Relaxed surfaces of IrPd2Sb3 (Pnma)

Miller indices refer to the conventional cell with roughly a = 5.6 Å, b = 4.1 Å, c = 21.1 Å. A slab's termination, or an adsorbate's site, needn't be the most stable one. Unless it was free, the lattice is the bulk crystal's, which may come from another functional.

A (013) slab with H added as an adsorbate (1 H, 12 Ir, 24 Pd and 36 Sb atoms), relaxed in RPBE with the first 48 atoms held:
73
Lattice="5.662 0 0 0 24.9599 0 0 0 23.9665" pbc="T T F"
Sb 4.488 3.145 6.07
Sb 4.221 7.216 6.109
Sb 4.312 11.567 6.094
Sb 4.005 15.625 6.07
Sb 4.272 19.696 6.109
Sb 4.181 24.047 6.094
Pd 2.726 5.066 7.235
Pd 2.837 9.344 7.163
Pd 0.105 17.546 7.235
Pd 5.656 21.824 7.163
Ir 5.576 0.989 7.274
Pd 2.762 1.227 7.297
Pd 5.61 9.438 7.263
Ir 2.917 13.469 7.274
Pd 0.069 13.707 7.297
Pd 2.883 21.918 7.263
Ir 5.516 5.291 7.351
Ir 2.977 17.771 7.351
Sb 1.404 7.285 8.203
Sb 1.441 11.473 8.236
Sb 1.427 19.765 8.203
Sb 1.39 23.953 8.236
Sb 1.16 3.147 8.334
Sb 1.671 15.627 8.334
Sb 4.37 1.043 9.592
Sb 4.205 5.174 9.616
Sb 4.146 9.38 9.569
Sb 4.123 13.523 9.592
Sb 4.288 17.654 9.616
Sb 4.347 21.86 9.569
Pd 2.769 3.065 10.698
Pd 2.762 7.249 10.725
Pd 5.593 7.313 10.741
Ir 2.765 11.407 10.667
Pd 0.062 15.545 10.698
Pd 0.069 19.729 10.725
Pd 2.9 19.793 10.741
Ir 0.066 23.887 10.667
Ir 5.596 3.155 10.799
Pd 5.6 11.497 10.769
Ir 2.897 15.635 10.799
Pd 2.893 23.977 10.769
Sb 1.292 1.039 11.874
Sb 1.315 5.182 11.898
Sb 1.374 9.388 11.851
Sb 1.539 13.519 11.874
Sb 1.516 17.662 11.898
Sb 1.457 21.868 11.851
Sb 4 11.41 13.134
Sb 4.522 23.901 13.116
Sb 4.335 3.087 13.203
Sb 4.221 15.565 13.232
Sb 4.23 7.264 13.263
Sb 4.268 19.753 13.263
Ir 2.692 9.267 14.106
Ir 0.146 21.753 14.112
Pd 2.858 0.87 14.214
Pd 2.791 5.073 14.186
Pd 5.563 9.479 14.227
Pd 5.598 13.335 14.169
Ir 2.748 13.565 14.188
Pd 0.059 17.598 14.201
Pd 2.941 21.993 14.211
Pd 0.017 5.227 14.31
Pd 2.831 17.699 14.298
Ir 0.062 1.066 14.356
Sb 1.452 19.826 15.347
H 4.418 1.003 15.41
Sb 1.43 3.043 15.416
Sb 1.416 7.338 15.357
Sb 1.657 11.409 15.389
Sb 1.366 15.474 15.37
Sb 1.19 23.832 15.452

A (013) slab with H added as an adsorbate (1 H, 12 Ir, 24 Pd and 36 Sb atoms), relaxed in RPBE with the first 48 atoms held:
73
Lattice="5.662 0 0 0 24.9599 0 0 0 23.9665" pbc="T T F"
Sb 4.488 3.145 6.07
Sb 4.221 7.216 6.109
Sb 4.312 11.567 6.094
Sb 4.005 15.625 6.07
Sb 4.272 19.696 6.109
Sb 4.181 24.047 6.094
Pd 2.726 5.066 7.235
Pd 2.837 9.344 7.163
Pd 0.105 17.546 7.235
Pd 5.656 21.824 7.163
Ir 5.576 0.989 7.274
Pd 2.762 1.227 7.297
Pd 5.61 9.438 7.263
Ir 2.917 13.469 7.274
Pd 0.069 13.707 7.297
Pd 2.883 21.918 7.263
Ir 5.516 5.291 7.351
Ir 2.977 17.771 7.351
Sb 1.404 7.285 8.203
Sb 1.441 11.473 8.236
Sb 1.427 19.765 8.203
Sb 1.39 23.953 8.236
Sb 1.16 3.147 8.334
Sb 1.671 15.627 8.334
Sb 4.37 1.043 9.592
Sb 4.205 5.174 9.616
Sb 4.146 9.38 9.569
Sb 4.123 13.523 9.592
Sb 4.288 17.654 9.616
Sb 4.347 21.86 9.569
Pd 2.769 3.065 10.698
Pd 2.762 7.249 10.725
Pd 5.593 7.313 10.741
Ir 2.765 11.407 10.667
Pd 0.062 15.545 10.698
Pd 0.069 19.729 10.725
Pd 2.9 19.793 10.741
Ir 0.066 23.887 10.667
Ir 5.596 3.155 10.799
Pd 5.6 11.497 10.769
Ir 2.897 15.635 10.799
Pd 2.893 23.977 10.769
Sb 1.292 1.039 11.874
Sb 1.315 5.182 11.898
Sb 1.374 9.388 11.851
Sb 1.539 13.519 11.874
Sb 1.516 17.662 11.898
Sb 1.457 21.868 11.851
Sb 3.996 11.409 13.133
Sb 4.525 23.879 13.114
Sb 4.267 3.082 13.225
Sb 4.216 15.572 13.237
Sb 4.334 19.76 13.21
Sb 4.236 7.266 13.266
Ir 2.685 9.261 14.111
Pd 2.909 0.831 14.151
Ir 0.089 1.086 14.184
Pd 2.777 5.122 14.199
Pd 5.558 9.485 14.224
Pd 5.599 13.335 14.162
Ir 2.75 13.562 14.188
Pd 0.064 17.598 14.203
Pd 0.008 5.198 14.303
Pd 2.845 17.758 14.279
Ir 0.133 21.783 14.292
Pd 2.914 21.949 14.289
Sb 1.489 2.985 15.365
Sb 1.379 7.34 15.355
Sb 1.652 11.409 15.389
Sb 1.382 15.483 15.36
Sb 1.42 19.775 15.403
H 4.557 21.834 15.42
Sb 1.211 23.964 15.459

A (013) slab with S added as an adsorbate (12 Ir, 24 Pd, 1 S and 36 Sb atoms), relaxed in RPBE with the first 48 atoms held:
73
Lattice="5.662 0 0 0 24.9599 0 0 0 23.9665" pbc="T T F"
Sb 4.488 3.145 6.07
Sb 4.221 7.216 6.109
Sb 4.312 11.567 6.094
Sb 4.005 15.625 6.07
Sb 4.272 19.696 6.109
Sb 4.181 24.047 6.094
Pd 2.726 5.066 7.235
Pd 2.837 9.344 7.163
Pd 0.105 17.546 7.235
Pd 5.656 21.824 7.163
Ir 5.576 0.989 7.274
Pd 2.762 1.227 7.297
Pd 5.61 9.438 7.263
Ir 2.917 13.469 7.274
Pd 0.069 13.707 7.297
Pd 2.883 21.918 7.263
Ir 5.516 5.291 7.351
Ir 2.977 17.771 7.351
Sb 1.404 7.285 8.203
Sb 1.441 11.473 8.236
Sb 1.427 19.765 8.203
Sb 1.39 23.953 8.236
Sb 1.16 3.147 8.334
Sb 1.671 15.627 8.334
Sb 4.37 1.043 9.592
Sb 4.205 5.174 9.616
Sb 4.146 9.38 9.569
Sb 4.123 13.523 9.592
Sb 4.288 17.654 9.616
Sb 4.347 21.86 9.569
Pd 2.769 3.065 10.698
Pd 2.762 7.249 10.725
Pd 5.593 7.313 10.741
Ir 2.765 11.407 10.667
Pd 0.062 15.545 10.698
Pd 0.069 19.729 10.725
Pd 2.9 19.793 10.741
Ir 0.066 23.887 10.667
Ir 5.596 3.155 10.799
Pd 5.6 11.497 10.769
Ir 2.897 15.635 10.799
Pd 2.893 23.977 10.769
Sb 1.292 1.039 11.874
Sb 1.315 5.182 11.898
Sb 1.374 9.388 11.851
Sb 1.539 13.519 11.874
Sb 1.516 17.662 11.898
Sb 1.457 21.868 11.851
Sb 3.868 11.439 13.117
Sb 4.287 3.111 13.23
Sb 4.026 15.617 13.222
Sb 4.407 19.73 13.216
Sb 4.418 23.878 13.163
Sb 4.277 7.303 13.267
Ir 2.699 9.249 14.108
Pd 0.054 13.118 14.055
Ir 0.159 21.83 14.118
Pd 2.899 0.928 14.173
Ir 0.079 1.073 14.178
Pd 2.777 5.15 14.189
Pd 5.566 9.609 14.212
Pd 0.049 17.465 14.206
Pd 2.943 21.773 14.229
Pd 0.005 5.223 14.306
Pd 2.825 17.893 14.261
Ir 2.83 13.624 14.555
Sb 1.332 7.378 15.347
Sb 1.433 3.021 15.363
Sb 1.243 19.775 15.379
Sb 1.272 23.918 15.356
Sb 1.691 11.3 15.522
Sb 0.993 15.311 15.528
S 4.541 13.7 16.123

A (013) slab with S added as an adsorbate (12 Ir, 24 Pd, 1 S and 36 Sb atoms), relaxed in RPBE with the first 48 atoms held:
73
Lattice="5.662 0 0 0 24.9599 0 0 0 23.9665" pbc="T T F"
Sb 4.488 3.145 6.07
Sb 4.221 7.216 6.109
Sb 4.312 11.567 6.094
Sb 4.005 15.625 6.07
Sb 4.272 19.696 6.109
Sb 4.181 24.047 6.094
Pd 2.726 5.066 7.235
Pd 2.837 9.344 7.163
Pd 0.105 17.546 7.235
Pd 5.656 21.824 7.163
Ir 5.576 0.989 7.274
Pd 2.762 1.227 7.297
Pd 5.61 9.438 7.263
Ir 2.917 13.469 7.274
Pd 0.069 13.707 7.297
Pd 2.883 21.918 7.263
Ir 5.516 5.291 7.351
Ir 2.977 17.771 7.351
Sb 1.404 7.285 8.203
Sb 1.441 11.473 8.236
Sb 1.427 19.765 8.203
Sb 1.39 23.953 8.236
Sb 1.16 3.147 8.334
Sb 1.671 15.627 8.334
Sb 4.37 1.043 9.592
Sb 4.205 5.174 9.616
Sb 4.146 9.38 9.569
Sb 4.123 13.523 9.592
Sb 4.288 17.654 9.616
Sb 4.347 21.86 9.569
Pd 2.769 3.065 10.698
Pd 2.762 7.249 10.725
Pd 5.593 7.313 10.741
Ir 2.765 11.407 10.667
Pd 0.062 15.545 10.698
Pd 0.069 19.729 10.725
Pd 2.9 19.793 10.741
Ir 0.066 23.887 10.667
Ir 5.596 3.155 10.799
Pd 5.6 11.497 10.769
Ir 2.897 15.635 10.799
Pd 2.893 23.977 10.769
Sb 1.292 1.039 11.874
Sb 1.315 5.182 11.898
Sb 1.374 9.388 11.851
Sb 1.539 13.519 11.874
Sb 1.516 17.662 11.898
Sb 1.457 21.868 11.851
Sb 4.642 23.854 13.116
Sb 4.221 3.052 13.217
Sb 4.05 11.412 13.159
Sb 4.12 15.57 13.232
Sb 4.481 19.715 13.202
Sb 4.221 7.237 13.261
Ir 2.69 9.269 14.099
Pd 2.787 22.263 14.146
Pd 2.883 0.716 14.166
Ir 0.064 1.1 14.179
Pd 2.775 5.104 14.204
Pd 5.557 9.416 14.23
Pd 5.59 13.445 14.156
Ir 2.73 13.504 14.197
Pd 0.068 17.442 14.153
Pd 0.004 5.172 14.29
Pd 2.847 17.841 14.275
Ir 0.027 21.691 14.543
Sb 1.417 7.31 15.341
Sb 1.526 2.95 15.351
Sb 1.575 11.385 15.361
Sb 1.527 15.534 15.38
Sb 1.89 20.016 15.522
Sb 1.117 24.027 15.561
S 4.015 21.615 16.147

A (013) slab (12 Ir, 24 Pd and 36 Sb atoms), relaxed in RPBE with the first 48 atoms held:
72
Lattice="5.662 0 0 0 24.9599 0 0 0 23.9665" pbc="T T F"
Sb 4.488 3.145 6.07
Sb 4.221 7.216 6.109
Sb 4.312 11.567 6.094
Sb 4.005 15.625 6.07
Sb 4.272 19.696 6.109
Sb 4.181 24.047 6.094
Pd 2.726 5.066 7.235
Pd 2.837 9.344 7.163
Pd 0.105 17.546 7.235
Pd 5.656 21.824 7.163
Ir 5.576 0.989 7.274
Pd 2.762 1.227 7.297
Pd 5.61 9.438 7.263
Ir 2.917 13.469 7.274
Pd 0.069 13.707 7.297
Pd 2.883 21.918 7.263
Ir 5.516 5.291 7.351
Ir 2.977 17.771 7.351
Sb 1.404 7.285 8.203
Sb 1.441 11.473 8.236
Sb 1.427 19.765 8.203
Sb 1.39 23.953 8.236
Sb 1.16 3.147 8.334
Sb 1.671 15.627 8.334
Sb 4.37 1.043 9.592
Sb 4.205 5.174 9.616
Sb 4.146 9.38 9.569
Sb 4.123 13.523 9.592
Sb 4.288 17.654 9.616
Sb 4.347 21.86 9.569
Pd 2.769 3.065 10.698
Pd 2.762 7.249 10.725
Pd 5.593 7.313 10.741
Ir 2.765 11.407 10.667
Pd 0.062 15.545 10.698
Pd 0.069 19.729 10.725
Pd 2.9 19.793 10.741
Ir 0.066 23.887 10.667
Ir 5.596 3.155 10.799
Pd 5.6 11.497 10.769
Ir 2.897 15.635 10.799
Pd 2.893 23.977 10.769
Sb 1.292 1.039 11.874
Sb 1.315 5.182 11.898
Sb 1.374 9.388 11.851
Sb 1.539 13.519 11.874
Sb 1.516 17.662 11.898
Sb 1.457 21.868 11.851
Sb 3.986 11.411 13.129
Sb 4.49 23.89 13.134
Sb 4.275 3.086 13.233
Sb 4.226 15.565 13.229
Sb 4.242 7.276 13.266
Sb 4.261 19.75 13.266
Ir 2.687 9.262 14.112
Ir 0.145 21.752 14.11
Pd 2.899 0.86 14.167
Ir 0.086 1.082 14.191
Pd 2.778 5.126 14.199
Pd 5.56 9.504 14.227
Pd 5.597 13.323 14.164
Ir 2.749 13.571 14.189
Pd 0.054 17.6 14.204
Pd 2.934 21.958 14.232
Pd 0.006 5.213 14.305
Pd 2.825 17.692 14.303
Sb 1.472 2.996 15.368
Sb 1.379 7.347 15.355
Sb 1.664 11.414 15.395
Sb 1.352 15.47 15.369
Sb 1.433 19.82 15.357
Sb 1.18 23.892 15.393

A (001) slab (4 Ir, 8 Pd and 12 Sb atoms), relaxed in RPBE with the first 16 atoms held:
24
Lattice="4.1619 0 0 0 5.662 0 0 0 34.716" pbc="T T F"
Sb 1.04 1.405 10.819
Ir 3.121 0.049 11.913
Pd 3.121 2.877 12.149
Sb 1.04 4.452 13.167
Sb 3.121 1.21 14.401
Pd 1.04 2.785 15.42
Ir 1.04 5.613 15.656
Sb 3.121 4.257 16.75
Sb 1.04 1.318 17.966
Pd 3.121 2.776 19.049
Pd 3.121 5.607 19.327
Sb 1.04 4.149 20.409
Sb 3.121 1.426 21.626
Ir 1.04 2.782 22.719
Pd 1.04 5.616 22.955
Sb 3.121 4.041 23.974
Sb 3.121 1.653 7.279
Pd 1.04 0.167 8.333
Pd 1.04 2.955 8.561
Sb 3.121 4.474 9.465
Sb 1.04 1.507 25.292
Pd 3.121 0.027 26.267
Ir 3.121 2.891 26.304
Sb 1.04 4.167 27.459

A (001) slab (4 Ir, 8 Pd and 12 Sb atoms), relaxed in RPBE with the first 12 atoms held:
24
Lattice="4.1619 0 0 0 5.662 0 0 0 34.716" pbc="T T F"
Sb 3.121 1.653 6.029
Pd 1.04 0.167 7.083
Pd 1.04 2.955 7.311
Sb 3.121 4.474 8.215
Sb 1.04 1.405 9.569
Ir 3.121 0.049 10.663
Pd 3.121 2.877 10.899
Sb 1.04 4.452 11.917
Sb 3.121 1.21 13.151
Pd 1.04 2.785 14.17
Ir 1.04 5.613 14.406
Sb 3.121 4.257 15.5
Sb 1.04 1.327 16.708
Pd 3.121 2.793 17.799
Pd 3.121 5.628 18.093
Sb 1.04 4.156 19.16
Sb 3.121 1.544 20.357
Ir 1.04 2.859 21.547
Pd 1.04 0.053 21.55
Sb 3.121 4.209 22.671
Sb 1.04 1.622 24.022
Pd 3.121 0.161 24.99
Ir 3.121 3.031 25.001
Sb 1.04 4.287 26.169

A (001) slab (4 Ir, 8 Pd and 12 Sb atoms), relaxed in RPBE with the first 12 atoms held:
24
Lattice="4.1619 0 0 0 5.662 0 0 0 34.716" pbc="T T F"
Sb 1.04 4.167 6.007
Pd 3.121 0.027 7.199
Ir 3.121 2.891 7.162
Sb 1.04 1.507 8.174
Sb 3.121 4.041 9.492
Pd 1.04 5.616 10.511
Ir 1.04 2.782 10.747
Sb 3.121 1.426 11.84
Sb 1.04 4.149 13.057
Pd 3.121 5.607 14.139
Pd 3.121 2.776 14.417
Sb 1.04 1.318 15.5
Sb 3.121 4.229 16.725
Ir 1.04 5.603 17.784
Pd 1.04 2.783 18.099
Sb 3.121 1.191 19.051
Sb 1.04 4.491 20.313
Pd 3.121 2.912 21.212
Ir 3.121 0.081 21.563
Sb 1.04 1.524 22.592
Sb 3.121 4.579 24.014
Pd 1.04 3.048 24.884
Pd 1.04 0.268 25.109
Sb 3.121 1.752 26.159

A (001) slab with H added as an adsorbate (1 H, 8 Ir, 16 Pd and 24 Sb atoms), relaxed in RPBE with the first 24 atoms held:
49
Lattice="4.1619 5.662 0 -4.1619 5.662 0 0 0 34.716" pbc="T T F"
Sb -1.04 1.653 6.029
Sb -1.04 7.315 6.029
Pd -3.121 5.829 7.083
Pd 1.04 5.829 7.083
Pd 1.04 2.955 7.311
Pd 1.04 8.617 7.311
Sb -1.04 4.474 8.215
Sb 3.121 4.474 8.215
Sb -3.121 7.067 9.569
Sb 1.04 7.067 9.569
Ir -1.04 5.711 10.663
Ir 3.121 5.711 10.663
Pd -1.04 2.877 10.899
Pd -1.04 8.539 10.899
Sb -3.121 4.452 11.917
Sb 1.04 4.452 11.917
Sb -1.04 6.872 13.151
Sb 3.121 6.872 13.151
Pd 1.04 2.785 14.17
Pd 1.04 8.447 14.17
Ir -3.121 5.613 14.406
Ir 1.04 5.613 14.406
Sb -1.04 4.257 15.5
Sb 3.121 4.257 15.5
Sb -3.122 6.987 16.712
Sb 1.041 6.987 16.712
Pd -1.04 2.782 17.793
Pd -1.04 8.445 17.804
Pd -1.04 5.619 18.075
Pd 3.121 5.618 18.078
Sb 1.04 4.151 19.142
Sb 1.041 9.813 19.142
Sb -1.04 1.512 20.362
Sb -1.04 7.167 20.367
Ir 1.04 2.84 21.513
Ir 1.041 8.502 21.513
Pd -3.148 5.69 21.568
Pd 1.067 5.69 21.568
Sb -1.04 4.206 22.673
Sb -1.04 9.805 22.689
Sb 1.021 1.616 23.984
Sb 1.06 7.278 23.984
Ir -1.04 3.012 25.007
Pd 3.121 5.756 24.966
Pd -1.04 5.806 25.072
Ir -1.04 8.635 25.168
Sb -3.103 4.238 26.217
Sb 1.022 4.238 26.217
H -1.04 7.356 26.251

A (001) slab with H added as an adsorbate (1 H, 8 Ir, 16 Pd and 24 Sb atoms), relaxed in RPBE with the first 24 atoms held:
49
Lattice="4.1619 5.662 0 -4.1619 5.662 0 0 0 34.716" pbc="T T F"
Sb 1.04 4.167 6.007
Sb 1.04 9.829 6.007
Ir -1.04 2.891 7.162
Pd -1.04 5.689 7.199
Pd 3.121 5.689 7.199
Ir -1.04 8.553 7.162
Sb 1.04 1.507 8.174
Sb 1.04 7.169 8.174
Sb -1.04 4.041 9.492
Sb -1.04 9.703 9.492
Pd -3.121 5.616 10.511
Pd 1.04 5.616 10.511
Ir 1.04 2.782 10.747
Ir 1.04 8.444 10.747
Sb -1.04 1.426 11.84
Sb -1.04 7.088 11.84
Sb 1.04 4.149 13.057
Sb 1.04 9.811 13.057
Pd -1.04 5.607 14.139
Pd 3.121 5.607 14.139
Pd -1.04 2.776 14.417
Pd -1.04 8.438 14.417
Sb -3.121 6.98 15.5
Sb 1.04 6.98 15.5
Sb -1.041 4.233 16.722
Sb -1.04 9.895 16.722
Ir -3.121 5.603 17.791
Ir 1.04 5.6 17.79
Pd 1.04 2.783 18.085
Pd 1.04 8.444 18.083
Sb -1.041 6.859 19.048
Sb 3.122 6.859 19.048
Sb -3.121 4.471 20.318
Sb 1.04 4.492 20.306
Pd -1.012 2.902 21.238
Pd -1.069 8.564 21.238
Ir -1.034 5.735 21.558
Ir 3.115 5.735 21.558
Sb 1.04 1.48 22.594
Sb 1.04 7.178 22.613
Sb -0.996 4.519 23.968
Sb 3.077 4.519 23.968
Pd 1.04 2.926 24.873
Pd 1.04 8.682 24.943
Pd 1.04 5.87 25.136
Pd -3.121 5.805 25.232
H -3.121 4.293 26.139
Sb -1.035 1.651 26.196
Sb -1.046 7.313 26.196

A (001) slab with S added as an adsorbate (8 Ir, 16 Pd, 1 S and 24 Sb atoms), relaxed in RPBE with the first 24 atoms held:
49
Lattice="4.1619 5.662 0 -4.1619 5.662 0 0 0 34.716" pbc="T T F"
Sb -1.04 1.653 6.029
Sb -1.04 7.315 6.029
Pd -3.121 5.829 7.083
Pd 1.04 5.829 7.083
Pd 1.04 2.955 7.311
Pd 1.04 8.617 7.311
Sb -1.04 4.474 8.215
Sb 3.121 4.474 8.215
Sb -3.121 7.067 9.569
Sb 1.04 7.067 9.569
Ir -1.04 5.711 10.663
Ir 3.121 5.711 10.663
Pd -1.04 2.877 10.899
Pd -1.04 8.539 10.899
Sb -3.121 4.452 11.917
Sb 1.04 4.452 11.917
Sb -1.04 6.872 13.151
Sb 3.121 6.872 13.151
Pd 1.04 2.785 14.17
Pd 1.04 8.447 14.17
Ir -3.121 5.613 14.406
Ir 1.04 5.613 14.406
Sb -1.04 4.257 15.5
Sb 3.121 4.257 15.5
Sb -3.125 6.984 16.714
Sb 1.044 6.984 16.714
Pd -1.04 2.791 17.799
Pd -1.04 8.433 17.793
Pd -1.04 5.613 18.084
Pd 3.121 5.616 18.072
Sb 1.055 4.147 19.149
Sb 1.026 9.809 19.149
Sb -1.04 1.479 20.359
Sb -1.04 7.12 20.381
Ir 1.042 2.817 21.494
Ir 1.039 8.479 21.494
Pd -3.191 5.655 21.625
Pd 1.11 5.655 21.625
Sb -1.04 4.114 22.651
Sb -1.04 9.716 22.8
Sb 0.984 1.637 23.965
Sb 1.097 7.299 23.965
Pd -1.04 5.761 24.775
Pd 3.121 5.723 25.015
Ir -1.04 2.984 25.061
Ir -1.04 8.547 25.354
Sb -3.078 4.324 26.252
Sb 0.997 4.324 26.252
S -1.04 6.924 26.93

A (001) slab with S added as an adsorbate (8 Ir, 16 Pd, 1 S and 24 Sb atoms), relaxed in RPBE with the first 24 atoms held:
49
Lattice="4.1619 5.662 0 -4.1619 5.662 0 0 0 34.716" pbc="T T F"
Sb -1.04 1.653 6.029
Sb -1.04 7.315 6.029
Pd -3.121 5.829 7.083
Pd 1.04 5.829 7.083
Pd 1.04 2.955 7.311
Pd 1.04 8.617 7.311
Sb -1.04 4.474 8.215
Sb 3.121 4.474 8.215
Sb -3.121 7.067 9.569
Sb 1.04 7.067 9.569
Ir -1.04 5.711 10.663
Ir 3.121 5.711 10.663
Pd -1.04 2.877 10.899
Pd -1.04 8.539 10.899
Sb -3.121 4.452 11.917
Sb 1.04 4.452 11.917
Sb -1.04 6.872 13.151
Sb 3.121 6.872 13.151
Pd 1.04 2.785 14.17
Pd 1.04 8.447 14.17
Ir -3.121 5.613 14.406
Ir 1.04 5.613 14.406
Sb -1.04 4.257 15.5
Sb 3.121 4.257 15.5
Sb -3.127 6.981 16.721
Sb 1.036 6.98 16.715
Pd -1.046 2.782 17.81
Pd -1.046 8.452 17.791
Pd -1.051 5.622 18.083
Pd 3.125 5.622 18.084
Sb 1.035 4.167 19.138
Sb 1.039 9.794 19.158
Sb -1.034 7.183 20.346
Sb -1.045 1.514 20.384
Ir 1.068 2.857 21.501
Pd -3.062 5.675 21.53
Pd 0.99 5.675 21.578
Ir 1.013 8.492 21.553
Sb -1.043 4.093 22.744
Sb -1.03 9.871 22.735
Sb 1.146 1.607 23.889
Sb 1.068 7.176 24.015
Pd -1.089 5.711 24.992
Pd 3.334 5.765 25.01
Ir -0.981 8.581 25.046
Ir -1.006 2.924 25.134
Sb 1.063 9.868 26.237
Sb 1.172 3.573 26.644
S -0.467 1.583 27.03

A (001) slab with S added as an adsorbate (8 Ir, 16 Pd, 1 S and 24 Sb atoms), relaxed in RPBE with the first 24 atoms held:
49
Lattice="4.1619 5.662 0 -4.1619 5.662 0 0 0 34.716" pbc="T T F"
Sb 1.04 4.167 6.007
Sb 1.04 9.829 6.007
Ir -1.04 2.891 7.162
Pd -1.04 5.689 7.199
Pd 3.121 5.689 7.199
Ir -1.04 8.553 7.162
Sb 1.04 1.507 8.174
Sb 1.04 7.169 8.174
Sb -1.04 4.041 9.492
Sb -1.04 9.703 9.492
Pd -3.121 5.616 10.511
Pd 1.04 5.616 10.511
Ir 1.04 2.782 10.747
Ir 1.04 8.444 10.747
Sb -1.04 1.426 11.84
Sb -1.04 7.088 11.84
Sb 1.04 4.149 13.057
Sb 1.04 9.811 13.057
Pd -1.04 5.607 14.139
Pd 3.121 5.607 14.139
Pd -1.04 2.776 14.417
Pd -1.04 8.438 14.417
Sb -3.121 6.98 15.5
Sb 1.04 6.98 15.5
Sb -1.04 4.245 16.719
Sb 3.121 4.255 16.721
Ir -3.116 5.611 17.807
Ir 1.036 5.611 17.807
Pd 1.039 2.785 18.05
Pd 1.042 8.447 18.05
Sb -1.04 6.873 19.075
Sb 3.121 6.876 19.067
Sb -3.12 4.455 20.294
Sb 1.039 4.455 20.294
Pd -1.04 2.91 21.321
Pd -1.04 8.543 21.281
Ir 3.121 5.706 21.534
Ir -1.04 5.719 21.589
Sb 1.031 1.45 22.594
Sb 1.05 7.112 22.594
Sb -1.04 4.364 23.946
Sb 3.121 4.46 23.937
Pd 1.041 2.931 24.901
Pd 1.04 8.593 24.901
Pd -3.13 5.798 25.07
Pd 1.049 5.798 25.07
Sb -1.04 1.614 26.148
Sb -1.04 7.223 26.154
S -1.04 7.364 28.423

A (001) slab (8 Ir, 16 Pd and 24 Sb atoms), relaxed in RPBE with the first 24 atoms held:
48
Lattice="4.1619 5.662 0 -4.1619 5.662 0 0 0 34.716" pbc="T T F"
Sb -1.04 1.653 6.029
Sb -1.04 7.315 6.029
Pd -3.121 5.829 7.083
Pd 1.04 5.829 7.083
Pd 1.04 2.955 7.311
Pd 1.04 8.617 7.311
Sb -1.04 4.474 8.215
Sb 3.121 4.474 8.215
Sb -3.121 7.067 9.569
Sb 1.04 7.067 9.569
Ir -1.04 5.711 10.663
Ir 3.121 5.711 10.663
Pd -1.04 2.877 10.899
Pd -1.04 8.539 10.899
Sb -3.121 4.452 11.917
Sb 1.04 4.452 11.917
Sb -1.04 6.872 13.151
Sb 3.121 6.872 13.151
Pd 1.04 2.785 14.17
Pd 1.04 8.447 14.17
Ir -3.121 5.613 14.406
Ir 1.04 5.613 14.406
Sb -1.04 4.257 15.5
Sb 3.121 4.257 15.5
Sb -3.121 6.994 16.712
Sb 1.04 6.994 16.712
Pd -1.04 2.796 17.803
Pd -1.04 8.458 17.802
Pd -1.04 5.632 18.081
Pd 3.121 5.632 18.08
Sb 1.04 4.167 19.155
Sb 1.041 9.829 19.155
Sb -1.04 1.537 20.358
Sb -1.04 7.198 20.357
Ir 1.042 2.861 21.529
Ir 1.039 8.523 21.529
Pd -3.119 5.721 21.579
Pd 1.038 5.721 21.579
Sb -1.04 4.207 22.666
Sb -1.04 9.865 22.666
Sb 1.041 1.626 24.018
Sb 1.04 7.288 24.018
Ir -1.04 3.036 24.999
Pd -1.04 5.828 25.002
Pd 3.121 5.826 24.994
Ir -1.04 8.697 25
Sb -3.121 4.292 26.168
Sb 1.04 4.292 26.168
